Relaxed crystal structures

ZnBe(CN2)2 (C222), relaxed in r2SCAN:
{"group": "C222", "cell": {"a": 4.485, "b": 8.828, "c": 4.492}, "sites": [["Be", "2a", 0, 0, 0], ["Zn", "2c", 0.5, 0, 0.5], ["C", "4k", 0.25, 0.25, 0.2215], ["N", "8l", 0.2245, 0.1121, 0.2237]]}

ZnBe(CN2)2 (Cm), relaxed in r2SCAN:
{"group": "Cm", "cell": {"a": 9.312, "b": 3.147, "c": 6.332, "beta": 107.13}, "sites": [["Be", "2a", 0.017, 0, 0.0085], ["Zn", "2a", 1.0206, 0, 0.4949], ["N", "2a", 0.6225, 0, 0.0608], ["N", "2a", 0.6508, 0, 0.5554], ["N", "2a", 0.8981, 0, 0.1771], ["N", "2a", 0.9208, 0, 0.7354], ["C", "2a", 0.7603, 0, 0.1192], ["C", "2a", 0.7847, 0, 0.6495]]}

BeCN2 (Fmm2), relaxed in r2SCAN:
{"group": "Fmm2", "cell": {"a": 6.721, "b": 2.933, "c": 9.592}, "sites": [["Be", "4a", 0, 0, 0], ["N", "4a", 0, 0, 0.5802], ["C", "4a", 0, 0, 0.7125], ["N", "4a", 0, 0, 0.8347]]}

CaCN2 (P63/mmc), relaxed in r2SCAN:
{"group": "P6_3/mmc", "cell": {"a": 3.682, "c": 9.871}, "sites": [["Ca", "2a", 0, 0, 0], ["C", "2c", "1/3", "2/3", 0.25], ["N", "4f", "1/3", "2/3", 0.1256]]}
